Relaxed structures from a DFT study of these cases:
- a Ge dangling bond (backed by two Ge and one O) with P in place of the Ge near the interface of SiO2 on Ge(001)
- a Ge dangling bond (backed by two Ge and one O) near the interface of SiO2 on Ge(001)

They can include metastable forms and reference structures, such as a clean host or a free molecule. Learned potentials proposed many of the starting structures, and made any amorphous part.

A periodic cell (Ge95H3O71PSi30, charge +1, net moment 1 μB), relaxed in HSE06:
200
Lattice="11.3532 0 0 0 11.3532 0 -0.0758 -0.4005 28.642" pbc="T T T"
O 11.314 5.698 0.397
O 5.624 11.206 0.388
Ge 9.848 10.108 0.613
Ge 6.914 6.865 0.8
Ge 10.262 4.372 0.889
Ge 6.687 1.1 1.039
Ge 3.648 3.681 1.044
Ge 1.996 1.839 1.093
Ge 1.133 6.787 1.135
Ge 4.501 10.028 1.051
Ge 8.42 5.467 2.163
Ge 11.167 8.573 2.155
Ge 0.045 2.725 2.299
Ge 5.636 8.316 2.337
Ge 8.44 11.251 2.258
Ge 5.455 2.713 2.372
Ge 2.705 5.456 2.426
Ge 2.84 11.28 2.371
Ge 9.806 7.021 3.576
Ge 1.317 9.832 3.648
Ge 9.878 1.317 3.65
Ge 7.013 4.107 3.657
Ge 4.169 6.93 3.721
Ge 7.087 9.766 3.708
Ge 4.207 1.259 3.876
Ge 1.309 4.11 3.873
Ge 8.441 2.708 5.099
Ge 5.62 5.527 5.125
Ge 11.204 5.614 5.115
Ge 2.725 8.387 5.092
Ge 8.465 8.355 5.144
Ge 11.278 11.242 5.106
Ge 2.759 2.687 5.246
Ge 5.657 11.166 5.182
Ge 9.821 4.161 6.528
Ge 1.315 6.981 6.542
Ge 7.019 6.953 6.542
Ge 4.16 9.774 6.536
Ge 9.878 9.8 6.533
Ge 1.314 1.272 6.585
Ge 7.053 1.277 6.556
Ge 4.206 4.127 6.577
Ge 5.615 2.689 7.991
Ge 11.253 2.737 7.953
Ge 2.753 5.55 7.962
Ge 8.419 5.546 7.99
Ge 5.583 8.358 7.953
Ge 11.273 8.395 7.995
Ge 2.746 11.198 7.976
Ge 8.455 11.204 7.975
Ge 4.166 1.264 9.385
Ge 9.856 1.305 9.357
Ge 1.343 4.121 9.384
Ge 7.022 4.119 9.405
Ge 4.178 6.954 9.38
Ge 9.841 6.968 9.406
Ge 1.329 9.813 9.414
Ge 6.996 9.781 9.364
Ge 11.252 -0.086 10.807
Ge 2.748 2.678 10.826
Ge 8.445 2.684 10.805
Ge 5.585 5.53 10.812
Ge 11.283 5.543 10.811
Ge 2.772 8.384 10.791
Ge 8.398 8.388 10.829
Ge 5.581 11.188 10.805
Ge 7.02 1.244 12.188
Ge 4.2 4.083 12.223
Ge 9.882 4.085 12.207
Ge 1.363 6.984 12.192
Ge 4.158 9.786 12.245
Ge 9.79 9.883 12.2
Ge 1.307 1.287 12.277
Ge 6.976 6.955 12.251
Ge 11.273 8.487 13.513
Ge 5.648 2.639 13.632
Ge 2.778 5.523 13.594
Ge 8.434 5.484 13.584
Ge 2.706 -0.178 13.678
Ge 8.371 -0.109 13.727
Ge 11.243 2.697 13.735
Ge 5.536 8.363 13.703
Ge 9.903 6.977 14.812
Ge 4.149 1.258 15.017
Ge 7.157 3.984 15.057
Ge 1.312 4.214 15.062
Ge 4.12 6.925 15.108
Ge 1.288 9.77 15.123
Ge 6.932 9.778 15.133
Ge 9.725 1.377 15.207
Ge 0.344 6.159 16.221
Ge 3.029 3 16.29
Ge 5.513 5.273 16.336
Ge 8.666 8.459 16.257
Ge 2.202 7.846 16.358
Ge 5.487 -0.12 16.517
P 8.934 3.239 16.482
Ge 10.942 10.971 16.508
O 4.243 4.159 16.849
O 9.881 9.599 16.779
O 6.582 1.018 17.315
O 8.267 7.63 17.748
O 2.434 2.334 17.82
O 6.419 5.716 17.797
O 10.854 5.999 17.774
H 2.511 8.176 17.817
O 4.564 10.45 17.825
O 8.363 2.742 17.9
O 5.734 8.155 18.125
O 11.26 -0.005 18.21
Si 7.06 1.955 18.524
Si 6.928 7.105 18.459
O 1.325 4.53 18.739
Si 5.167 9.426 18.937
O 5.972 3.024 18.985
Si 2.25 3.272 19.121
Si 0.177 5.572 19.175
O 8.968 10.501 19.353
Si 10.563 10.725 19.538
O 3.627 3.893 19.648
O 6.38 10.111 19.723
O 7.444 1.146 19.846
O 0.832 6.876 19.875
O 11.127 9.261 19.893
O 4.079 8.894 19.983
Si 5.128 3.734 20.148
O 10.451 4.87 20.127
O 7.254 7.044 20.059
Si 7.665 10.936 20.183
O 1.627 2.413 20.334
O 5.64 5.204 20.484
O 10.832 0.387 20.762
Si 0.534 8.182 20.78
O 9.555 2.641 21.24
Si 6.911 5.896 21.161
Si 9.609 4.252 21.347
O 8.122 4.844 21.272
O 1.893 8.873 21.322
Si 3.43 8.398 21.369
O 3.403 6.774 21.488
O 5.159 2.954 21.564
O 1.714 4.545 21.827
O 7.857 10.718 21.758
Si 10.455 1.459 21.899
Si 1.644 2.901 21.881
O 11.095 7.672 22.103
Si 2.7 5.686 22.472
O 0.388 2.172 22.559
O 4.217 9.081 22.605
O 2.914 2.418 22.733
O 10.335 4.614 22.749
O 6.512 6.394 22.657
Si 4.28 3.26 22.895
O 9.688 0.682 23.093
O 3.902 4.822 23.139
Si 8.196 0.088 23.161
O 7.196 1.326 23.419
O 1.791 6.562 23.485
O 4.89 0.143 23.562
Si 0.397 7.398 23.566
Si 4.374 10.011 23.918
O 5.105 2.721 24.15
Si 5.812 1.279 24.238
Si 9.935 5.162 24.208
O 8.351 5.362 24.158
Si 7.078 6.325 24.181
O 0.657 8.837 24.236
O 7.977 10.365 24.339
O 10.713 6.552 24.463
O 7.549 7.808 24.566
O 2.932 10.19 24.604
O 5.508 9.393 24.905
Si 7.108 9.251 25.115
Si 1.657 9.505 25.295
O 10.232 4.15 25.436
O 6.143 5.728 25.385
O 6.097 1.015 25.815
O 8.299 2.453 26.08
O 2.232 8.328 26.246
O 0.821 10.576 26.187
Si 9.202 3.696 26.598
H 9.601 7.831 26.655
O 7.531 9.31 26.687
Si 6.877 2.065 26.766
Si 6.537 4.983 26.786
O 6.011 3.449 26.856
O 8.165 4.92 26.953
Si 8.638 8.498 27.553
Si 2.444 8.346 27.835
Si 0.826 10.858 27.782
O 9.933 3.237 27.956
O 1.681 0.844 28.069
O 5.936 5.76 28.085
O 7.197 1.474 28.22
O 3.947 8.766 28.227
H 3.929 3.636 28.251
O 2.043 6.909 28.414
O 10.763 -0.33 28.54
O 1.478 9.513 28.467
O 7.997 7.5 28.632
